Relaxed structures: Fm-3m Cu(100) on Fm-3m Ba2MgWO6(100)

5 cells of Cu(100) on 1 of Ba2MgWO6(100), with [031] along [011]; the film is strained by +1.2% and +1.2% in the plane and −1.7% along its normal. The learned potential PET-MAD placed the film on the substrate, for up to three pairs of terminations. DFT then relaxed up to 6 Å on each side of the interface, with the rest of the substrate held and the rest of the film rigid, and the same atoms of each slab alone.

The interface (Ba10Cu35Mg5O30W5), relaxed in r2SCAN+rVV10:
85
Lattice="5.7104 0 0 0 5.7104 0 0 0 44.8" pbc="T T F"
O 5.702 5.709 7.015
Ba 2.865 0.004 7.199
Ba 0.002 2.854 7.198
O 2.856 2.852 7.227
Mg 0 0 9.059
O 1.496 1.495 9.152
O 4.215 1.493 9.154
W 2.856 2.856 9.158
O 1.496 4.214 9.151
O 4.217 4.213 9.151
O 2.856 2.855 11.09
Ba 2.857 0.002 11.185
Ba 0 2.856 11.186
O 0.001 5.708 11.278
W 0 0 13.2
O 1.365 1.365 13.2
O 4.346 1.365 13.2
Mg 2.855 2.855 13.2
O 1.365 4.346 13.2
O 4.346 4.346 13.2
O 0 0 15.13
Ba 2.855 0 15.219
Ba 0 2.855 15.219
O 2.855 2.855 15.308
Mg 0 0 17.238
O 1.49 1.49 17.238
O 4.22 1.49 17.238
W 2.855 2.855 17.238
O 1.49 4.22 17.238
O 4.22 4.22 17.238
O 2.855 2.855 19.168
O 0 0 19.346
Ba 2.855 0 19.257
Ba 0 2.855 19.257
W 0 0 21.273
O 1.351 1.374 21.275
O 4.337 1.351 21.275
Mg 2.855 2.855 21.273
O 4.36 4.337 21.275
O 1.374 4.36 21.275
O 0 0 23.213
Ba 2.855 0 23.311
Ba 0 2.855 23.311
O 2.856 2.855 23.382
Mg 0 0 25.273
O 1.677 1.328 25.327
O 4.382 1.675 25.327
W 2.856 2.855 25.311
O 1.329 4.034 25.326
O 4.035 4.381 25.326
Cu 2.128 1.142 27.352
Cu 4.569 2.126 27.352
Cu 1.144 3.583 27.352
Cu 3.584 4.567 27.352
Cu 0.001 5.71 27.833
Cu 2.856 2.854 29.067
Cu 3.903 0.592 29.2
Cu 0.594 1.807 29.2
Cu 5.119 3.902 29.2
Cu 1.809 5.117 29.2
Cu 0.001 5.709 30.905
Cu 2.268 1.16 30.952
Cu 4.55 2.266 30.952
Cu 1.162 3.443 30.952
Cu 3.444 4.548 30.952
Cu 3.998 0.57 32.7
Cu 0.572 1.712 32.7
Cu 2.856 2.854 32.7
Cu 5.14 3.996 32.7
Cu 1.714 5.138 32.7
Cu 0.001 0 34.422
Cu 2.285 1.142 34.422
Cu 4.569 2.284 34.422
Cu 1.143 3.426 34.422
Cu 3.427 4.568 34.422
Cu 3.996 0.57 36.173
Cu 0.57 1.712 36.173
Cu 2.854 2.854 36.173
Cu 5.138 3.996 36.173
Cu 1.712 5.138 36.173
Cu 2.282 1.141 37.861
Cu 4.566 2.283 37.861
Cu 1.14 3.425 37.861
Cu 3.424 4.567 37.861
Cu 5.708 5.709 37.861

The strained slab of Fm-3m Cu(100) alone (Cu35), relaxed in r2SCAN+rVV10:
35
Lattice="5.7104 0 0 0 5.7104 0 0 0 24" pbc="T T F"
Cu 2.286 1.14 6.807
Cu 4.571 2.281 6.807
Cu 1.145 3.424 6.808
Cu 3.429 4.566 6.807
Cu 0.003 5.708 6.807
Cu 4 0.569 8.504
Cu 0.574 1.711 8.504
Cu 2.858 2.853 8.503
Cu 5.142 3.995 8.503
Cu 1.716 5.137 8.504
Cu 2.287 1.14 10.255
Cu 4.571 2.282 10.255
Cu 1.145 3.424 10.255
Cu 3.429 4.566 10.255
Cu 0.003 5.708 10.255
Cu 4.001 0.569 12.001
Cu 0.575 1.71 12.001
Cu 2.859 2.853 12.001
Cu 5.143 3.995 12.001
Cu 1.717 5.137 12.001
Cu 2.288 1.141 13.722
Cu 4.572 2.283 13.722
Cu 1.145 3.425 13.722
Cu 3.43 4.567 13.722
Cu 0.003 5.709 13.722
Cu 3.999 0.568 15.474
Cu 0.573 1.71 15.474
Cu 2.857 2.852 15.474
Cu 5.141 3.994 15.474
Cu 1.715 5.136 15.474
Cu 2.285 1.139 17.162
Cu 4.569 2.281 17.162
Cu 1.143 3.423 17.162
Cu 3.427 4.565 17.162
Cu 0 5.707 17.162

The interface (Ba10Cu35Mg5O30W5), relaxed in r2SCAN+rVV10:
85
Lattice="5.7104 0 0 0 5.7104 0 0 0 44.8" pbc="T T F"
O 1.333 1.329 6.754
O 4.382 1.331 6.762
Mg 2.857 2.856 6.773
O 1.334 4.377 6.76
O 4.381 4.378 6.759
W 0.002 5.709 6.935
Ba 2.858 0.002 8.715
Ba 0.002 2.855 8.717
O 0.004 5.709 8.766
O 2.855 2.853 8.857
O 1.493 1.492 10.799
O 4.216 1.49 10.8
W 2.855 2.855 10.793
O 1.493 4.217 10.799
O 4.219 4.215 10.798
Mg 5.71 5.71 10.848
O 2.855 2.855 12.728
Ba 2.855 0 12.817
Ba 0 2.855 12.817
O 0 0 12.906
W 0 0 14.836
O 1.365 1.365 14.836
O 4.346 1.365 14.836
Mg 2.855 2.855 14.836
O 1.365 4.346 14.836
O 4.346 4.346 14.836
O 0 0 16.766
Ba 2.855 0 16.855
Ba 0 2.855 16.855
O 2.855 2.855 16.944
Mg 0 0 18.874
O 1.49 1.49 18.874
O 4.22 1.49 18.874
W 2.855 2.855 18.874
O 1.49 4.22 18.874
O 4.22 4.22 18.874
O 2.855 2.855 20.801
Ba 2.856 0 20.884
Ba 0.001 2.855 20.884
O 0.001 0 20.98
W 0.001 0 22.921
O 1.37 1.371 22.924
O 4.341 1.369 22.922
O 1.372 4.342 22.924
O 4.343 4.34 22.923
Mg 2.857 2.855 22.971
O 5.71 0 24.803
Ba 2.856 0 24.882
Ba 0.001 2.855 24.882
O 2.863 2.854 25.226
Cu 2.87 2.854 27.19
Cu 4.04 0.565 27.818
Cu 0.593 1.692 27.819
Cu 5.168 4.011 27.82
Cu 1.721 5.14 27.821
Cu 2.336 1.183 29.434
Cu 4.551 2.306 29.434
Cu 1.212 3.397 29.434
Cu 3.427 4.522 29.434
Cu 0.025 5.708 29.503
Cu 4.017 0.564 31.201
Cu 0.593 1.717 31.201
Cu 2.882 2.852 31.217
Cu 5.17 3.987 31.201
Cu 1.746 5.141 31.201
Cu 2.311 1.139 32.961
Cu 4.595 2.281 32.961
Cu 1.168 3.423 32.961
Cu 3.453 4.565 32.961
Cu 0.026 5.707 32.961
Cu 4.024 0.569 34.683
Cu 0.597 1.711 34.683
Cu 2.881 2.853 34.683
Cu 5.166 3.995 34.683
Cu 1.739 5.138 34.683
Cu 2.309 1.139 36.434
Cu 4.593 2.281 36.434
Cu 1.167 3.423 36.434
Cu 3.451 4.565 36.434
Cu 0.024 5.707 36.434
Cu 4.021 0.568 38.122
Cu 0.595 1.71 38.122
Cu 2.879 2.852 38.122
Cu 5.163 3.994 38.122
Cu 1.736 5.136 38.122

The interface (Ba10Cu35Mg5O30W5), relaxed in r2SCAN+rVV10:
85
Lattice="5.7104 0 0 0 5.7104 0 0 0 46.08" pbc="T T F"
O 2.858 2.857 6.654
Ba 5.708 2.857 6.789
O 1.432 1.504 8.544
O 4.282 1.503 8.546
W 2.856 2.855 8.48
O 1.432 4.206 8.546
O 4.281 4.206 8.545
Mg 0.001 0 8.774
Ba 2.855 0 10.543
O 2.857 2.855 10.468
Ba 0 2.856 10.63
O 0 5.708 10.734
W 0 0 12.649
O 1.365 1.365 12.649
O 4.346 1.365 12.649
Mg 2.855 2.855 12.649
O 1.365 4.346 12.649
O 4.346 4.346 12.649
O 0 0 14.579
Ba 2.855 0 14.668
Ba 0 2.855 14.668
O 2.855 2.855 14.756
Mg 0 0 16.687
O 1.49 1.49 16.687
O 4.22 1.49 16.687
W 2.855 2.855 16.687
O 1.49 4.22 16.687
O 4.22 4.22 16.687
O 2.855 2.855 18.617
Ba 2.855 0 18.706
Ba 0 2.855 18.706
O 0 0 18.794
W 0 0 20.724
O 1.365 1.365 20.724
O 4.346 1.365 20.724
Mg 2.855 2.855 20.724
O 1.365 4.346 20.724
O 4.346 4.346 20.724
O 0 0 22.645
Ba 0 2.856 22.73
Ba 2.856 0.001 22.836
O 2.855 2.855 22.904
Mg 0 0.001 24.614
O 1.45 1.507 24.799
O 4.256 1.504 24.8
O 1.455 4.208 24.799
O 4.261 4.205 24.798
W 2.856 2.856 24.856
Ba 0 2.856 26.534
O 2.857 2.858 26.76
Cu 2.86 2.864 28.743
Cu 4.028 0.55 29.103
Cu 1.698 5.179 29.102
Cu 0.564 1.677 29.242
Cu 5.162 4.052 29.241
Cu 2.336 1.172 30.794
Cu 4.513 2.311 30.795
Cu 1.214 3.419 30.795
Cu 3.391 4.557 30.793
Cu 0.008 0.009 30.874
Cu 4.001 0.575 32.569
Cu 0.577 1.733 32.556
Cu 2.864 2.865 32.586
Cu 5.149 3.996 32.556
Cu 1.726 5.154 32.569
Cu 0.008 0.01 34.323
Cu 2.292 1.152 34.323
Cu 4.577 2.294 34.323
Cu 1.15 3.436 34.323
Cu 3.434 4.578 34.323
Cu 4.005 0.582 36.045
Cu 0.579 1.724 36.045
Cu 2.863 2.866 36.045
Cu 5.148 4.008 36.045
Cu 1.721 5.15 36.045
Cu 0.006 0.009 37.796
Cu 2.291 1.151 37.796
Cu 4.575 2.293 37.796
Cu 1.148 3.435 37.796
Cu 3.433 4.577 37.796
Cu 4.003 0.58 39.484
Cu 0.576 1.722 39.484
Cu 2.861 2.864 39.484
Cu 5.145 4.006 39.484
Cu 1.718 5.149 39.484
